Relaxed structures from a DFT study of randomly placed B atoms on Si sites in WSi2 (I4/mmm); 3.2 per 100 lattice sites, or 5% of the Si sites

They can include metastable forms, forms that only their symmetry keeps from distorting, and reference structures, such as a clean host or a free molecule. Many lattices were held, and may come from another functional. Learned potentials proposed many of the starting structures, and made any amorphous part.

A periodic cell (6 B, 120 Si and 63 W atoms), relaxed in PBEsol with the lattice free:
189
Lattice="-11.1356 4.7765 3.9041 6.3624 9.5535 7.8055 1.592 7.9615 -11.7097" pbc="T T T"
Si 1.59 7.968 -9.106
W -0.003 6.374 -7.801
W -3.18 9.557 -7.818
W 0 9.561 -7.806
W -6.356 12.734 -7.808
Si -1.651 8.021 -6.476
Si 1.591 7.97 -6.515
Si -7.949 11.146 -6.516
Si -4.713 11.089 -6.48
Si -1.647 11.095 -6.48
Si 1.598 11.161 -6.512
Si -3.181 6.372 -5.192
Si -0.012 6.377 -5.199
Si -6.356 9.55 -5.199
Si -0.008 9.553 -5.198
Si 3.188 9.562 -5.202
Si -6.349 12.737 -5.204
Si -3.181 12.742 -5.201
Si -0.005 12.738 -5.203
Si 3.241 12.8 -5.235
B -3.182 9.547 -5.064
W -1.593 4.774 -3.899
W 1.59 4.773 -3.902
W -4.753 7.975 -3.916
W -1.613 7.976 -3.915
W 1.593 7.96 -3.902
W -7.95 11.146 -3.902
W -4.752 11.127 -3.918
W -1.611 11.127 -3.918
W 1.594 11.15 -3.907
W -7.944 14.338 -3.908
W -4.77 14.338 -3.906
W -1.597 14.338 -3.903
W 1.592 14.333 -3.909
W 4.772 14.333 -3.892
Si -0.013 3.17 -2.611
Si -3.242 6.31 -2.577
Si -0.011 6.374 -2.608
Si -9.547 9.547 -2.604
Si -6.358 9.542 -2.611
Si -3.183 9.546 -2.649
Si 0.002 9.553 -2.612
Si 3.185 9.554 -2.6
Si -6.353 12.734 -2.612
Si -3.181 12.74 -2.612
Si -0.01 12.736 -2.615
Si 3.183 12.736 -2.615
Si -6.358 15.938 -2.618
Si -3.191 15.941 -2.616
Si -0.001 15.93 -2.612
Si 3.176 15.932 -2.621
Si 6.364 15.927 -2.618
Si -1.594 4.781 -1.295
Si 1.596 4.777 -1.291
Si -7.944 7.939 -1.296
Si 1.598 7.95 -1.28
Si -4.769 7.956 -1.302
Si -1.605 7.958 -1.3
Si -7.952 11.142 -1.293
Si -4.765 11.138 -1.298
Si -1.595 11.137 -1.296
Si 1.59 11.145 -1.288
Si 4.782 11.137 -1.282
Si -4.77 14.339 -1.294
Si -1.586 14.333 -1.289
Si 1.592 14.328 -1.293
Si 4.771 14.33 -1.298
Si -1.598 17.523 -1.299
Si 1.59 17.516 -1.294
Si 4.774 17.516 -1.292
Si -4.831 17.581 -1.339
B -4.785 4.772 -1.171
W -3.199 3.204 -0.019
W 0.001 3.187 0
W -6.347 6.343 -0.02
W -3.202 6.353 -0.015
W 0.003 6.373 0.004
W 0.003 9.548 0.004
W 3.185 9.547 -0.006
W -6.361 9.551 -0.001
W -3.183 9.552 0.009
W -6.36 12.734 0.003
W -3.183 12.734 0.001
W 0.002 12.73 0.004
W 3.183 12.73 0.003
W 6.36 12.728 0.006
W -6.36 15.923 0
W -3.185 15.927 0.001
W 0.003 15.926 0.004
W 3.181 15.925 0.002
W -3.186 19.11 -0.002
W 0.004 19.109 -0.001
Si -4.775 4.775 1.249
Si -1.598 1.602 1.289
Si -7.955 4.769 1.278
Si -1.596 4.782 1.293
Si 1.606 4.791 1.302
Si -7.941 7.957 1.297
Si -4.782 7.96 1.295
Si -1.592 7.957 1.295
Si 1.668 8.008 1.344
Si -7.947 11.138 1.307
Si -4.772 11.145 1.315
Si -1.587 11.146 1.308
Si 1.649 11.083 1.332
Si 4.723 11.07 1.337
Si -4.766 14.322 1.306
Si -1.597 14.323 1.304
Si 1.592 14.325 1.302
Si 4.768 14.326 1.297
Si -4.772 17.512 1.29
Si -1.586 17.515 1.295
Si 1.648 17.57 1.329
Si -6.36 3.192 2.603
Si -3.186 3.195 2.607
Si 0.014 3.2 2.611
Si 3.236 6.33 2.608
Si -9.536 6.368 2.61
Si -6.359 6.364 2.604
Si -3.194 6.372 2.606
Si 0.018 6.379 2.611
Si 0.009 9.55 2.615
Si -3.187 9.566 2.625
Si -6.357 12.73 2.632
Si 0.006 12.725 2.619
Si 3.184 12.722 2.613
Si 6.351 12.715 2.607
Si -3.18 15.913 2.618
Si 0.003 15.92 2.618
Si -3.187 19.102 2.614
B 3.194 9.533 2.748
Si -6.354 9.565 2.66
Si -3.187 12.725 2.666
W -4.774 4.778 3.906
W -1.595 4.781 3.904
W 1.615 4.803 3.915
W -7.932 7.98 3.917
W -4.792 7.984 3.917
W -1.593 7.964 3.902
W 1.634 7.955 3.899
W 4.731 7.96 3.899
W -7.932 11.127 3.923
W 1.61 11.124 3.888
W 4.753 11.12 3.887
W -4.779 11.151 3.944
W -1.602 11.165 3.923
W -4.757 14.304 3.926
W -1.605 14.307 3.92
W 1.591 14.325 3.897
W -1.586 17.506 3.908
B 3.186 6.384 5.038
B -6.365 9.573 5.07
B -3.183 12.738 5.078
Si -9.535 6.376 5.196
Si -6.361 6.373 5.198
Si -3.197 6.38 5.204
Si 0.013 6.381 5.194
Si -3.19 9.57 5.205
Si 0.01 9.555 5.196
Si 3.18 9.552 5.154
Si -6.416 12.779 5.244
Si 0.056 12.78 5.227
Si 3.129 12.784 5.226
Si -3.184 15.903 5.204
Si 0.053 15.852 5.233
Si 1.657 7.91 6.463
Si 4.704 7.908 6.463
Si -7.89 8.034 6.478
Si -4.844 8.05 6.475
Si -1.594 7.973 6.507
Si 1.59 11.14 6.5
Si 4.755 11.14 6.499
Si -4.793 11.158 6.464
Si -1.647 11.214 6.469
Si -4.735 14.259 6.482
Si -1.641 14.266 6.472
W -6.378 9.586 7.826
W -3.186 9.561 7.801
W 0.001 9.555 7.796
W 3.181 9.554 7.804
W 6.358 9.553 7.8
W -3.191 12.731 7.803
W 0.019 12.755 7.782
W -3.182 15.916 7.807
Si -1.58 11.149 9.082
Si 1.589 11.148 9.094
Si -4.786 11.156 9.086
Si -4.792 14.318 9.089
Si -3.19 12.737 10.401

A periodic cell (6 B, 120 Si and 63 W atoms), relaxed in PBEsol with the lattice free:
189
Lattice="-11.1326 4.7768 3.9034 6.3621 9.5549 7.8069 -1.59 7.9613 -11.7094" pbc="T T T"
Si -1.581 7.964 -9.105
Si -4.793 11.139 -9.107
W -6.388 9.539 -7.826
W -3.182 9.552 -7.805
W 0.006 9.561 -7.805
W -9.539 12.741 -7.794
Si -4.783 7.964 -6.518
Si -1.579 7.96 -6.508
Si -11.122 11.14 -6.525
Si -7.949 11.148 -6.524
Si -4.78 11.148 -6.516
Si -1.59 11.158 -6.512
Si -3.179 6.366 -5.191
Si 0.003 6.367 -5.151
Si -3.176 9.546 -5.195
Si -9.534 9.551 -5.205
Si -6.37 9.551 -5.206
Si 0.003 9.556 -5.193
Si -9.536 12.749 -5.204
Si -6.349 12.766 -5.2
Si -3.187 12.755 -5.201
Si -0.01 12.758 -5.201
Si -0.01 15.929 -5.194
B -3.196 15.946 -5.059
W -1.568 4.792 -3.885
W -1.571 7.941 -3.886
W -7.955 7.96 -3.896
W -4.776 7.956 -3.902
W -11.128 11.144 -3.904
W -7.948 11.149 -3.901
W -4.771 11.145 -3.903
W -1.592 11.147 -3.902
W 1.589 11.15 -3.901
W -7.949 14.339 -3.901
W 1.585 14.341 -3.899
W -4.75 14.366 -3.916
W -1.613 14.357 -3.915
B 0.004 6.364 -2.731
Si 0.015 3.175 -2.602
Si -6.384 6.35 -2.595
Si -3.177 6.363 -2.602
Si -6.363 9.55 -2.603
Si -3.175 9.539 -2.602
Si 0.003 9.546 -2.603
Si -9.544 9.557 -2.598
Si -9.544 12.737 -2.602
Si 3.186 12.745 -2.61
Si -6.351 12.754 -2.612
Si -3.185 12.755 -2.615
Si -0.011 12.758 -2.611
Si -9.536 15.936 -2.618
Si -6.349 15.933 -2.621
Si 3.178 15.928 -2.611
Si -3.136 15.978 -2.614
Si -0.077 15.997 -2.58
Si -3.124 19.053 -2.587
Si -0.085 19.055 -2.579
Si -4.78 4.769 -1.286
Si -1.536 4.824 -1.323
Si -11.121 7.945 -1.282
Si -4.778 7.946 -1.286
Si -1.533 7.901 -1.324
Si 1.543 7.895 -1.32
Si -7.959 7.957 -1.28
Si -7.95 11.148 -1.286
Si -4.768 11.145 -1.292
Si -1.594 11.139 -1.292
Si 1.588 11.143 -1.293
Si -7.954 14.33 -1.291
Si -4.755 14.35 -1.303
Si -1.599 14.346 -1.302
Si 1.577 14.345 -1.297
Si -7.95 17.529 -1.303
Si -4.756 17.522 -1.306
Si 1.579 17.52 -1.298
B -1.598 17.529 -1.166
W -3.186 3.181 -0.001
W 0.007 3.182 -0.004
W -9.519 6.345 0.017
W -6.391 6.343 0.016
W -3.185 6.366 0
W 0.002 6.366 0.007
W -3.181 9.545 0.002
W 3.182 9.545 -0.001
W -9.558 9.571 0.021
W -6.362 9.553 0.002
W 0.001 9.551 0.002
W -9.557 12.718 0.021
W -6.356 12.739 0.005
W -3.182 12.738 -0.001
W -0.004 12.742 0.003
W 3.183 12.739 0.004
W -6.357 15.923 0.003
W -3.161 15.943 -0.011
W -0.024 15.943 -0.014
W 3.181 15.925 0.004
W -6.35 19.112 -0.001
W -3.157 19.091 -0.019
B -7.957 4.756 1.153
Si -1.595 1.595 1.292
Si -4.783 4.77 1.298
Si -1.593 4.771 1.29
Si 1.6 4.777 1.292
Si -7.954 7.967 1.31
Si -4.792 7.951 1.307
Si -1.594 7.959 1.299
Si 1.6 7.95 1.296
Si -7.947 11.139 1.31
Si -4.766 11.138 1.314
Si -1.6 11.144 1.306
Si 1.593 11.141 1.3
Si -7.957 14.319 1.301
Si -4.755 14.331 1.3
Si -1.602 14.326 1.299
Si 1.581 14.337 1.295
Si 4.783 14.332 1.306
Si -4.764 17.517 1.288
Si -1.593 17.517 1.252
Si -6.421 3.242 2.572
Si 0.006 3.192 2.607
Si -9.477 6.323 2.578
Si -6.42 6.319 2.58
Si -3.197 6.374 2.619
Si 0.005 6.369 2.61
Si 3.188 9.542 2.611
Si -9.59 9.602 2.583
Si -3.189 9.553 2.629
Si -0.005 9.558 2.623
Si -6.353 12.727 2.625
Si -0.009 12.734 2.619
Si 3.185 12.738 2.617
Si -6.352 15.912 2.614
Si -3.172 15.923 2.61
Si -0.018 15.918 2.609
Si -6.357 19.11 2.608
Si -6.356 9.557 2.662
Si -3.189 12.725 2.661
W -11.125 4.777 3.903
W -4.772 4.784 3.906
W -1.596 4.78 3.906
W 1.59 4.786 3.906
W -7.935 7.986 3.916
W -4.794 7.979 3.919
W -1.596 7.963 3.893
W 1.59 7.961 3.904
W -7.93 11.127 3.92
W -4.762 11.139 3.943
W 1.585 11.145 3.908
W 4.78 11.139 3.903
W -1.614 11.162 3.924
W -4.747 14.308 3.922
W -1.611 14.309 3.919
W 1.586 14.33 3.906
W -4.766 17.511 3.908
B -6.351 9.55 5.072
B -3.176 12.722 5.074
Si -9.528 6.386 5.193
Si -6.357 6.386 5.193
Si -3.137 6.446 5.237
Si -0.06 6.433 5.232
Si 3.177 6.379 5.19
Si -3.134 9.502 5.235
Si -0.074 9.501 5.242
Si 3.172 9.553 5.201
Si -6.347 12.724 5.206
Si -0.017 12.731 5.212
Si 3.192 12.738 5.205
Si -6.349 15.904 5.205
Si -3.174 15.906 5.212
Si -7.889 8.033 6.476
Si -4.82 8.035 6.474
Si 4.784 7.964 6.508
Si -7.884 11.091 6.478
Si -4.739 11.148 6.466
Si 1.564 11.146 6.521
Si 4.778 11.148 6.511
Si -1.659 11.201 6.486
Si -4.694 14.25 6.484
Si -1.638 14.276 6.519
W -3.156 9.537 7.79
W -0.029 9.543 7.776
W -6.348 9.567 7.811
W 3.174 9.557 7.81
W -6.351 12.737 7.805
W -3.156 12.746 7.833
W -0.026 12.755 7.823
Si -4.741 11.151 9.089
Si -4.757 14.327 9.098
Si -3.102 12.792 10.366

A periodic cell (6 B, 120 Si and 63 W atoms), relaxed in PBEsol with the lattice free:
189
Lattice="-4.7774 -4.7726 11.7084 -9.548 9.5494 0.0044 -6.3641 -9.5517 -7.8058" pbc="T T T"
W -15.905 -0.005 -7.798
Si -7.953 -7.953 -6.508
Si -11.198 -4.719 -6.476
Si -14.253 -1.643 -6.478
Si -9.558 -6.356 -5.197
Si -6.365 -6.369 -5.157
Si -9.543 -3.183 -5.192
Si -15.901 -0.008 -5.193
Si -12.726 0.006 -5.199
B -12.736 -3.19 -5.066
W -7.937 -7.939 -3.889
W -14.305 -4.761 -3.914
W -11.158 -4.758 -3.916
W -7.939 -4.794 -3.888
W -4.793 -4.796 -3.888
W -17.501 -1.593 -3.901
W -14.3 -1.609 -3.918
W -11.156 -1.61 -3.917
W -7.94 -1.575 -3.889
W -14.338 1.608 -3.885
W -11.136 1.592 -3.898
B -6.366 -6.37 -2.74
B -6.369 0.011 -2.742
Si -9.537 -9.539 -2.603
Si -12.752 -6.375 -2.605
Si -9.552 -6.36 -2.61
Si -15.906 -3.193 -2.602
Si -12.732 -3.186 -2.647
Si -9.535 -3.184 -2.608
Si -6.367 -3.183 -2.604
Si -3.203 -3.186 -2.602
Si -15.904 -0.004 -2.606
Si -12.736 0.005 -2.605
Si -9.546 -0.004 -2.61
Si -12.732 3.18 -2.6
Si -9.526 3.178 -2.604
Si -11.145 -7.957 -1.291
Si -7.897 -7.901 -1.331
Si -14.328 -4.788 -1.294
Si -11.146 -4.77 -1.3
Si -7.901 -4.826 -1.328
Si -4.831 -4.828 -1.326
Si -17.502 -1.586 -1.285
Si -14.312 -1.592 -1.291
Si -11.141 -1.596 -1.298
Si -1.595 -1.592 -1.295
Si -7.902 -1.539 -1.328
Si -4.834 -1.54 -1.327
Si -7.9 1.535 -1.33
Si -4.837 1.539 -1.33
Si -14.375 1.643 -1.322
Si -11.133 1.591 -1.286
Si -11.139 4.772 -1.289
Si -7.947 4.775 -1.292
W -9.541 -9.549 0
W -12.744 -6.367 0
W -9.547 -6.367 -0.004
W -6.365 -6.368 0.009
W -19.093 -3.183 0.007
W -15.913 -3.184 -0.006
W -12.736 -3.184 0.006
W -9.541 -3.184 -0.007
W -6.366 -3.184 -0.001
W -3.192 -3.184 -0.005
W -15.911 -0.002 0.003
W -12.736 0 0.005
W -9.545 -0.003 -0.004
W -6.366 0 0.011
W -3.185 0.002 0
W -12.73 3.179 0.007
W -9.538 3.183 0.005
W -6.367 3.184 0
W -3.195 3.187 -0.002
W -9.542 6.368 0.002
Si -11.136 -11.138 1.292
Si -14.338 -7.953 1.279
Si -11.147 -7.958 1.293
Si -7.956 -7.967 1.287
Si -11.149 -4.773 1.288
Si -7.959 -4.772 1.287
Si -4.77 -4.777 1.292
Si -17.446 -4.724 1.329
Si -14.387 -4.724 1.33
Si -17.444 -1.65 1.333
Si -14.377 -1.65 1.335
Si -11.141 -1.588 1.297
Si -7.966 -1.59 1.294
Si -4.774 -1.592 1.289
Si -1.589 -1.596 1.29
Si -14.316 1.582 1.296
Si -11.129 1.582 1.317
Si -7.965 1.593 1.296
Si -4.778 1.602 1.289
Si -11.131 4.77 1.295
Si -7.898 4.83 1.331
Si -12.743 -9.551 2.607
Si -9.539 -9.559 2.605
Si -15.92 -6.365 2.61
Si -12.751 -6.356 2.605
Si -9.551 -6.367 2.607
Si -6.362 -6.368 2.605
Si -19.09 -3.185 2.612
Si -12.736 -3.181 2.614
Si -9.552 -3.179 2.61
Si -6.369 -3.18 2.615
Si -3.182 -3.188 2.606
Si -15.908 -0.006 2.613
Si -12.733 -0.012 2.626
Si -6.373 0.001 2.608
Si -3.178 0.01 2.61
Si -12.715 3.168 2.63
Si -9.536 3.187 2.625
Si -6.376 3.183 2.611
Si -9.537 6.365 2.609
Si -9.549 -0.001 2.659
B -15.903 -3.182 2.751
W -11.14 -11.141 3.9
W -14.329 -7.957 3.907
W -11.144 -7.959 3.905
W -7.959 -7.961 3.908
W -17.486 -4.755 3.894
W -14.347 -4.759 3.894
W -11.144 -4.775 3.901
W -7.961 -4.776 3.907
W -4.77 -4.78 3.909
W -17.486 -1.609 3.895
W -14.336 -1.609 3.896
W -11.125 -1.578 3.921
W -7.977 -1.578 3.92
W -4.773 -1.588 3.906
W -14.317 1.588 3.915
W -11.111 1.562 3.939
W -7.975 1.574 3.921
W -4.776 1.594 3.905
W -11.136 4.771 3.909
B -9.557 0.006 5.108
Si -12.742 -9.556 5.201
Si -9.55 -9.563 5.202
Si -15.973 -6.421 5.231
Si -12.744 -6.353 5.201
Si -9.559 -6.362 5.206
Si -6.362 -6.369 5.202
Si -19.097 -3.185 5.203
Si -15.911 -3.186 5.161
Si -12.722 -3.173 5.204
Si -9.561 -3.181 5.207
Si -6.377 -3.174 5.202
Si -3.18 -3.189 5.2
Si -15.904 -0.005 5.203
Si -6.379 0.001 5.202
Si -12.66 0.053 5.242
Si -12.66 3.115 5.243
Si -9.604 3.116 5.241
Si -11.146 -7.958 6.518
Si -7.973 -7.959 6.519
Si -14.335 -4.774 6.508
Si -7.965 -4.766 6.517
Si -4.765 -4.784 6.511
Si -17.5 -1.597 6.514
Si -14.303 -1.592 6.508
Si -4.78 -1.588 6.513
Si -11.087 -1.519 6.473
Si -8.034 -1.532 6.478
Si -8.036 1.537 6.47
Si -14.309 1.594 6.517
Si -11.138 4.767 6.52
Si -11.147 -4.768 6.551
B -11.133 1.59 6.61
W -6.372 -6.366 7.808
W -9.573 -6.348 7.821
W -12.712 -3.198 7.818
W -9.574 -3.197 7.818
W -6.375 -3.177 7.803
W -15.915 0.001 7.811
W -12.716 0.018 7.792
W -9.581 0.029 7.772
W -6.378 0.001 7.804
W -12.712 3.175 7.8
W -9.569 3.171 7.793
Si -7.97 -4.77 9.101
Si -4.767 -4.775 9.098
Si -11.144 -1.587 9.086
Si -7.988 -1.586 9.087
Si -14.315 1.594 9.101
Si -11.141 1.599 9.061
Si -6.379 -3.177 10.413
Si -9.562 0.004 10.401
Si -12.716 3.192 10.416
W -11.142 1.596 11.706
